Relaxed structures: NiTc on amorphous Al2O3

The learned potential PET-MAD made the oxide and the electrode by melting and quenching. DFT then relaxed the atoms toward forces of 0.1 eV/Å.

A periodic stack of oxide and electrode (Al58Ni48O87Tc48), relaxed in r2SCAN:
241
Lattice="10.5 0 0 0 10.5 0 0 0 27.6515" pbc="T T T"
O 1.481 1.385 0.021
O 4.272 2.95 0.233
Al 1.188 8.368 0.164
O 7.605 9.81 0.173
Al 3.357 1.416 0.295
O 4.706 0.141 0.578
Al 9.014 5.471 0.559
Al 1.783 5.731 0.637
O 5.334 7.713 0.56
O 8.447 3.765 0.749
Al 4.067 9 0.765
Al 5.841 3.438 0.865
Al 6.393 0.246 1.042
Al 9.361 9.729 1.009
O 9.486 0.952 1.105
O 6.786 1.955 1.071
O 7.875 6.565 1.117
O 0.107 5.336 1.262
O 2.118 7.293 1.448
O 0.731 9.565 1.502
Al 0.868 1.033 1.7
Al 8.593 2.297 1.81
O 5.481 4.998 1.822
Al 6.339 6.727 1.789
O 2.739 1.543 2.116
O 2.317 4.725 2.206
O 0.129 2.649 2.352
O 3.656 9.161 2.49
Al 0.627 4.305 2.631
O 8.984 9.044 2.566
O 6.364 10.005 2.663
Al 3.949 4.97 2.828
Al 2.684 7.784 3.003
O 7.878 2.242 3.392
O 3.978 6.622 3.432
O 6.644 7.51 3.422
O 0.545 0.498 3.483
Al 0.03 9.322 3.495
Al 4.819 9.902 3.617
Al 3.353 2.166 3.657
Al 7.639 9.156 3.715
O 4.78 1.129 3.964
O 4.242 3.735 4.031
O 1.306 8.107 4.053
Al 0.264 2.123 4.199
O 10.344 4.118 4.198
Al 6.567 1.589 4.332
Al 5.277 7.203 4.551
O 1.969 2.619 4.699
O 4.775 8.793 4.934
O 9.239 9.121 4.928
O 7.274 0.064 4.971
O 2.039 5.65 5.431
O 5.636 5.782 5.509
O 9.97 1.483 5.617
O 6.17 2.693 5.641
O 9.956 6.497 5.594
Al 1.137 7.091 5.564
Al 9.781 4.766 5.717
Al 4.97 4.051 5.767
Al 8.723 0.266 6.001
Al 2.02 3.987 5.968
O 8.15 4.508 6.272
Al 9.325 8.02 6.378
O 0.393 3.734 6.758
O 3.543 3.825 6.819
Al 6.917 5.774 6.818
O 7.754 7.323 6.825
O 0.664 8.275 6.791
Al 7.252 3.106 7.007
O 8.325 1.709 7.25
Al 10.249 2.108 7.37
O 5.942 4.321 7.448
O 9.16 9.648 7.38
O 0.857 0.756 7.743
Al 0.46 9.526 8.047
Ni 4.103 0.051 8.368
Ni 5.843 8.895 8.364
Tc 4.127 4.505 8.848
Tc 7.817 7.133 9.03
Ni 7.819 2.08 9.194
Ni 9.365 4.312 9.216
Ni 6.96 4.66 9.175
Ni 5.249 6.765 9.338
Tc 8.352 9.902 9.344
Ni 1.867 0.428 9.372
Ni 1.567 4.073 9.607
Tc 6.076 0.344 9.762
Tc 3.774 8.784 9.915
Ni 10.018 2.177 10.046
Ni 0.446 6.221 10.074
Ni 1.345 8.496 10.076
Ni 5.692 2.859 10.203
Tc 2.986 6.247 10.214
Ni 3.877 1.258 10.432
Ni 9.498 8.07 10.648
Tc 6.786 8.506 10.618
Tc 3.518 3.626 10.954
Tc 8.44 5.808 10.995
Ni 1.581 2.018 11.135
Tc 10.433 10.403 11.108
Tc 7.956 3.37 11.285
Ni 10.443 4.202 11.329
Tc 5.824 5.303 11.262
Tc 8.192 0.847 11.521
Ni 2.374 10.175 11.556
Ni 4.769 7.474 11.767
Ni 4.735 9.94 11.804
Ni 5.889 1.449 12.136
Ni 2.576 7.886 12.148
Ni 8.455 9.148 12.423
Ni 6.905 7.147 12.538
Ni 9.991 2.208 12.569
Tc 0.905 6.083 12.562
Tc 3.307 5.486 12.686
Tc 3.437 1.603 12.885
Ni 1.724 3.569 12.883
Ni 5.356 3.624 12.938
Tc 0.491 8.738 12.939
Tc 9.173 6.851 13.25
Ni 7.418 4.986 13.316
Ni 1.174 0.683 13.36
Ni 9.814 4.38 13.707
Ni 7.252 0.124 13.806
Tc 7.671 2.56 13.755
Tc 5.631 8.867 13.78
Tc 3.311 9.676 13.998
Tc 5.211 5.97 14.086
Tc 9.513 0.861 14.638
Tc 5.309 1.575 14.563
Ni 3.605 3.507 14.62
Ni 2.528 7.349 14.564
Ni 8.995 8.909 14.734
Ni 0.71 2.72 14.755
Ni 7.247 7.199 14.806
Ni 1.729 5.04 14.854
Tc 0.13 6.953 15.193
Tc 0.852 9.537 15.315
Tc 2.743 1.185 15.432
Tc 6.308 3.966 15.457
Ni 8.537 5.383 15.511
Ni 6.984 9.29 15.849
Tc 4.718 7.966 15.879
Tc 9.004 3.043 16.055
Tc 7.288 1.198 16.223
Tc 4.104 5.299 16.368
Tc 4.805 10.448 16.445
Tc 2.021 3.382 16.725
Tc 0.443 1.323 16.818
Ni 6.411 6.295 16.854
Tc 8.539 7.545 16.895
Tc 2.65 9.148 16.88
Tc 4.523 2.777 16.961
Tc 0.137 5.162 16.975
Tc 2.209 6.579 17.035
Tc 9.086 10.002 17.154
Ni 0.284 8.045 17.442
Ni 7.024 2.944 17.842
Ni 2.856 0.994 17.97
Tc 8.344 4.919 17.97
Tc 6.234 8.665 18.063
Ni 5.559 4.717 18.315
Tc 4.399 7.014 18.399
Tc 5.487 0.986 18.481
Tc 9.377 2.19 18.49
Ni 0.805 10.149 18.511
Ni 3.138 4.504 18.576
Ni 4.08 9.517 18.9
Tc 7.83 0.574 19.04
Ni 2.15 8.05 19.08
Ni 8.542 8.676 19.17
Al 0.062 6.417 19.316
Tc 7.014 6.671 19.268
O 8.859 5.791 19.835
O 0.486 7.924 20.19
O 10.065 2.546 20.421
Al 9.575 4.257 20.418
O 0.631 5.13 20.516
O 3.317 4.212 20.616
Al 4.543 5.676 20.61
O 7.779 8.016 21.045
O 8.144 0.544 21.19
O 2.096 1.191 21.338
Al 2.912 2.708 21.517
O 6.137 5.809 21.502
Al 8.881 2.066 21.64
Al 1.978 5.298 21.644
O 8.354 3.808 21.691
Al 0.837 8.304 21.821
O 3.426 6.322 21.922
Al 8.379 9.454 21.902
O 2.43 9.006 22.122
Al 3.121 0.205 22.303
Al 6.708 7.435 22.421
O 4.18 1.915 22.517
Al 7.107 4.714 22.573
O 1.009 6.693 22.585
O 1.985 3.78 22.668
O 10.046 9.241 22.652
Al 3.438 7.76 22.988
O 5.16 8.059 23.009
O 7.26 9.164 23.235
O 9.193 1.812 23.384
O 7.555 6.209 23.506
O 6.397 3.553 23.593
O 3.932 10.176 23.782
Al 5.184 2.379 23.898
Al 5.66 9.616 23.993
Al 0.472 6.112 24.125
O 9.809 4.793 24.155
O 6.275 0.935 24.363
Al 2.325 3.695 24.388
Al 9.88 3.082 24.479
Al 10.22 9.253 24.458
Al 8.017 1.126 24.61
O 1.939 5.362 24.733
O 9.911 7.451 24.726
O 2.862 7.859 24.7
O 1.03 2.584 25.016
O 3.977 3.364 24.96
Al 8.465 6.368 25.016
O 1.117 10.102 25.1
O 8.789 10.106 25.191
Al 3.314 9.565 25.459
O 8.581 2.517 25.65
O 5.157 9.03 25.662
Al 1.537 1.101 25.947
O 4.64 6.133 25.923
Al 2.775 6.45 25.879
O 7.39 7.545 25.934
O 3.27 0.828 26.083
O 8.725 5.285 26.426
Al 5.649 7.494 26.385
Al 4.407 4.293 26.491
Al 8.298 8.952 26.482
Al 7.899 3.737 26.686
O 6.204 4.052 26.856
O 1.289 6.842 26.863
O 2.897 5.007 27.137
O 2.811 8.967 27.184
O 9.867 8.696 27.275
